Relaxed crystal structures

SrPd2Bi (Pmmn), relaxed in r2SCAN+rVV10:
{"group": "Pmmn", "origin": 2, "cell": {"a": 4.751, "b": 7.07, "c": 5.703}, "sites": [["Sr", "2a", 0.25, 0.25, 0.1554], ["Pd", "4e", 0.25, 0.0465, 0.6227], ["Bi", "2b", 0.25, 0.75, 0.2961]]}

Sc4CoPd3Bi4 (P-43m), relaxed in r2SCAN+rVV10:
{"group": "P-43m", "cell": {"a": 6.381}, "sites": [["Co", "1a", 0, 0, 0], ["Pd", "3c", 0, 0.5, 0.5], ["Sc", "4e", 0.2453, 0.2453, 0.2453], ["Bi", "4e", 0.7579, 0.7579, 0.7579]]}

Sc4FePd3Sb4 (P-43m), relaxed in r2SCAN+rVV10:
{"group": "P-43m", "cell": {"a": 6.29}, "sites": [["Fe", "1a", 0, 0, 0], ["Pd", "3c", 0, 0.5, 0.5], ["Sc", "4e", 0.252, 0.252, 0.252], ["Sb", "4e", 0.7592, 0.7592, 0.7592]]}

Zr4CoPd4Sn4 (P-43m), relaxed in r2SCAN+rVV10:
{"group": "P-43m", "cell": {"a": 6.376}, "sites": [["Co", "1b", 0.5, 0.5, 0.5], ["Pd", "1a", 0, 0, 0], ["Pd", "3c", 0, 0.5, 0.5], ["Zr", "4e", 0.2472, 0.2472, 0.2472], ["Sn", "4e", 0.7506, 0.7506, 0.7506]]}

Sc3HfFePd3Sb4 (R3m), relaxed in r2SCAN+rVV10:
{"group": "R3m", "cell": {"a": 8.877, "c": 10.841}, "sites": [["Fe", "3a", 0, 0, 0.005], ["Hf", "3a", 0, 0, 0.2478], ["Sc", "9b", 0.8345, 0.1655, 0.9171], ["Pd", "9b", 0.165, 0.835, 0.3323], ["Sb", "3a", 0, 0, 0.759], ["Sb", "9b", 0.1608, 0.8392, 0.0796]]}

Y4CoPd3Sb4 (P-43m), relaxed in r2SCAN+rVV10:
{"group": "P-43m", "cell": {"a": 6.503}, "sites": [["Co", "1a", 0, 0, 0], ["Pd", "3c", 0, 0.5, 0.5], ["Y", "4e", 0.2487, 0.2487, 0.2487], ["Sb", "4e", 0.7576, 0.7576, 0.7576]]}

Y8CoPd7Sb8 (F-43m), relaxed in r2SCAN+rVV10:
{"group": "F-43m", "cell": {"a": 13.035}, "sites": [["Co", "4a", 0, 0, 0], ["Pd", "4b", 0.5, 0.5, 0.5], ["Pd", "24g", -0.0011, 0.25, 0.25], ["Y", "16e", 0.1226, 0.1226, 0.1226], ["Y", "16e", 0.6255, 0.6255, 0.6255], ["Sb", "16e", 0.8792, 0.8792, 0.8792], ["Sb", "16e", 0.3748, 0.3748, 0.3748]]}

Y8CoRhPd6Sb8 (F-43m), relaxed in r2SCAN+rVV10:
{"group": "F-43m", "cell": {"a": 13.054}, "sites": [["Co", "4a", 0, 0, 0], ["Rh", "4b", 0.5, 0.5, 0.5], ["Pd", "24g", 0.0006, 0.25, 0.25], ["Y", "16e", 0.1259, 0.1259, 0.1259], ["Y", "16e", 0.6241, 0.6241, 0.6241], ["Sb", "16e", 0.8783, 0.8783, 0.8783], ["Sb", "16e", 0.377, 0.377, 0.377]]}

ScCoPdSn (P4/nmm), relaxed in r2SCAN:
{"group": "P4/nmm", "origin": 2, "cell": {"a": 4.526, "c": 6.375}, "sites": [["Co", "2a", 0.75, 0.25, 0], ["Pd", "2b", 0.75, 0.25, 0.5], ["Sc", "2c", 0.25, 0.25, 0.2415], ["Sn", "2c", 0.25, 0.25, 0.7674]]}

ScCoPdIn (P4/nmm), relaxed in r2SCAN:
{"group": "P4/nmm", "origin": 2, "cell": {"a": 4.518, "c": 6.434}, "sites": [["Co", "2a", 0.75, 0.25, 0], ["Pd", "2b", 0.75, 0.25, 0.5], ["Sc", "2c", 0.25, 0.25, 0.2432], ["In", "2c", 0.25, 0.25, 0.7672]]}

Sc2Co2Pd2CdIn (P4mm), relaxed in r2SCAN:
{"group": "P4mm", "cell": {"a": 4.501, "c": 6.454}, "sites": [["Co", "2c", 0.5, 0, 0], ["Pd", "2c", 0.5, 0, 0.5033], ["Sc", "1a", 0, 0, 0.2439], ["In", "1a", 0, 0, 0.7704], ["Sc", "1b", 0.5, 0.5, 0.7604], ["Cd", "1b", 0.5, 0.5, 0.2342]]}

LiScCo2Pd2Sn2 (P4mm), relaxed in r2SCAN:
{"group": "P4mm", "cell": {"a": 4.447, "c": 6.262}, "sites": [["Co", "2c", 0.5, 0, 0], ["Pd", "2c", 0.5, 0, 0.5092], ["Sc", "1a", 0, 0, 0.2464], ["Sn", "1a", 0, 0, 0.7733], ["Li", "1b", 0.5, 0.5, 0.7581], ["Sn", "1b", 0.5, 0.5, 0.227]]}

Sc5Co2Pd4Sn2Sb3 (I-4m2), relaxed in r2SCAN:
{"group": "I-4m2", "cell": {"a": 4.472, "c": 31.718}, "sites": [["Co", "2a", 0, 0, 0], ["Co", "2b", 0, 0, 0.5], ["Pd", "4e", 0, 0, 0.3997], ["Pd", "4e", 0, 0, 0.2], ["Sc", "4f", 0, 0.5, 0.0499], ["Sc", "4f", 0, 0.5, 0.8505], ["Sc", "2c", 0, 0.5, 0.25], ["Sn", "4f", 0, 0.5, 0.9528], ["Sb", "4f", 0, 0.5, 0.1496], ["Sb", "2d", 0, 0.5, 0.75]]}

Sc3Hf2Co2Pd4In2Sb3 (I-4m2), relaxed in r2SCAN+rVV10:
{"group": "I-4m2", "cell": {"a": 4.473, "c": 31.447}, "sites": [["Co", "2a", 0, 0, 0], ["Co", "2b", 0, 0, 0.5], ["Pd", "4e", 0, 0, 0.3968], ["Pd", "4e", 0, 0, 0.1992], ["Sc", "4f", 0, 0.5, 0.0496], ["Hf", "4f", 0, 0.5, 0.8508], ["Sc", "2c", 0, 0.5, 0.25], ["In", "4f", 0, 0.5, 0.9509], ["Sb", "4f", 0, 0.5, 0.15], ["Sb", "2d", 0, 0.5, 0.75]]}

ScCoPdIn (P4/nmm), relaxed in r2SCAN+rVV10:
{"group": "P4/nmm", "origin": 2, "cell": {"a": 4.497, "c": 6.406}, "sites": [["Co", "2a", 0.75, 0.25, 0], ["Pd", "2b", 0.75, 0.25, 0.5], ["Sc", "2c", 0.25, 0.25, 0.2427], ["In", "2c", 0.25, 0.25, 0.7668]]}
